Relaxed structures: Im-3m W(100) on Fm-3m YN(100)

5 cells of W(100) on 4 of YN(100), with [012] along [011]; the film is strained by −2.2% and −2.2% in the plane and +1.7% along its normal. The learned potential PET-MAD placed the film on the substrate, for up to three pairs of terminations. DFT then relaxed up to 6 Å on each side of the interface, with the rest of the substrate held and the rest of the film rigid, and the same atoms of each slab alone.

The interface (N40W40Y40), relaxed in r2SCAN+rVV10:
120
Lattice="6.9108 0 0 0 6.9108 0 0 0 50.4" pbc="T T F"
Y 1.728 1.726 7.526
Y 5.183 1.726 7.526
Y 1.728 5.181 7.526
Y 5.183 5.181 7.526
N 3.451 3.452 7.563
N 6.906 3.452 7.563
N 3.451 6.907 7.563
N 6.906 6.907 7.563
Y 0.003 0 9.907
Y 3.459 0 9.907
N 1.723 1.727 9.89
N 5.178 1.727 9.89
Y 0.003 3.456 9.907
Y 3.459 3.456 9.907
N 1.723 5.182 9.89
N 5.178 5.182 9.89
N 0 0 12.36
N 3.455 0 12.36
Y 1.728 1.728 12.36
Y 5.183 1.728 12.36
N 0 3.455 12.36
N 3.455 3.455 12.36
Y 1.728 5.183 12.36
Y 5.183 5.183 12.36
Y 0 0 14.804
Y 3.455 0 14.804
N 1.728 1.728 14.804
N 5.183 1.728 14.804
Y 0 3.455 14.804
Y 3.455 3.455 14.804
N 1.728 5.183 14.804
N 5.183 5.183 14.804
N 0 0 17.247
N 3.455 0 17.247
Y 1.728 1.728 17.247
Y 5.183 1.728 17.247
N 0 3.455 17.247
N 3.455 3.455 17.247
Y 1.728 5.183 17.247
Y 5.183 5.183 17.247
Y 0 0 19.69
Y 3.455 0 19.69
N 1.728 1.728 19.69
N 5.183 1.728 19.69
Y 0 3.455 19.69
Y 3.455 3.455 19.69
N 1.728 5.183 19.69
N 5.183 5.183 19.69
N 0 0 22.134
N 3.455 0 22.134
Y 1.728 1.728 22.134
Y 5.183 1.728 22.134
N 0 3.455 22.134
N 3.455 3.455 22.134
Y 1.728 5.183 22.134
Y 5.183 5.183 22.134
Y 0 0 24.577
Y 3.455 0 24.577
N 1.728 1.728 24.577
N 5.183 1.728 24.577
Y 0 3.455 24.577
Y 3.455 3.455 24.577
N 1.728 5.183 24.577
N 5.183 5.183 24.577
N 0 0 27.04
N 3.455 0 27.006
Y 1.719 1.721 26.998
Y 5.178 1.734 26.999
N 0 3.456 27.039
N 3.455 3.456 27.039
Y 1.733 5.176 26.999
Y 5.192 5.189 26.998
Y 3.456 0 29.341
Y 0 0 29.404
Y 3.455 3.455 29.395
Y 6.909 3.455 29.393
N 1.705 1.647 29.465
N 5.098 1.752 29.467
N 1.811 5.16 29.468
N 5.207 5.262 29.468
W 1.607 1.243 31.554
W 4.679 1.845 31.563
W 2.228 5.065 31.559
W 5.302 5.673 31.559
W 0.01 3.447 32.086
W 3.459 6.907 33.136
W 6.274 1.284 33.379
W 2.175 2.818 33.385
W 4.745 4.087 33.38
W 0.639 5.625 33.379
W 1.421 0.703 34.959
W 4.162 2.033 34.962
W 0.002 3.454 35.006
W 2.753 4.875 34.961
W 5.492 6.204 34.959
W 6.229 1.369 36.567
W 2.087 2.77 36.568
W 4.828 4.138 36.568
W 0.686 5.539 36.568
W 3.457 6.909 36.573
W 1.384 0.69 38.186
W 4.148 2.072 38.186
W 0.002 3.454 38.186
W 2.766 4.836 38.186
W 5.53 6.218 38.186
W 6.222 1.381 39.764
W 2.075 2.763 39.764
W 4.84 4.146 39.764
W 0.693 5.528 39.764
W 3.457 6.91 39.764
W 1.387 0.691 41.423
W 4.151 2.073 41.423
W 0.005 3.455 41.423
W 2.769 4.838 41.423
W 5.534 6.22 41.423
W 6.23 1.38 42.877
W 2.084 2.762 42.877
W 4.848 4.144 42.877
W 0.702 5.527 42.877
W 3.466 6.909 42.877

The strained slab of Im-3m W(100) alone (W40), relaxed in r2SCAN+rVV10:
40
Lattice="6.9108 0 0 0 6.9108 0 0 0 25.6" pbc="T T F"
W 4.149 2.072 7.147
W 1.574 0.868 7.288
W 6.729 3.278 7.29
W 2.936 4.63 7.287
W 5.364 6.426 7.287
W 0.695 5.527 8.691
W 6.241 1.366 8.836
W 2.06 2.777 8.838
W 4.859 4.161 8.83
W 3.443 6.893 8.83
W 1.382 0.675 10.443
W 4.151 2.072 10.422
W 0.009 3.468 10.444
W 2.757 4.84 10.442
W 5.545 6.215 10.442
W 6.234 1.382 12.039
W 2.068 2.761 12.039
W 4.84 4.155 12.039
W 0.696 5.527 12.04
W 3.462 6.899 12.039
W 1.387 0.689 13.655
W 4.151 2.071 13.655
W 0.004 3.453 13.655
W 2.769 4.835 13.655
W 5.533 6.218 13.655
W 6.225 1.381 15.234
W 2.078 2.763 15.234
W 4.843 4.145 15.234
W 0.696 5.527 15.234
W 3.46 6.909 15.234
W 1.39 0.691 16.893
W 4.154 2.073 16.893
W 0.008 3.455 16.893
W 2.772 4.837 16.893
W 5.536 6.219 16.893
W 6.233 1.38 18.347
W 2.087 2.762 18.347
W 4.851 4.144 18.347
W 0.704 5.526 18.347
W 3.469 6.908 18.347
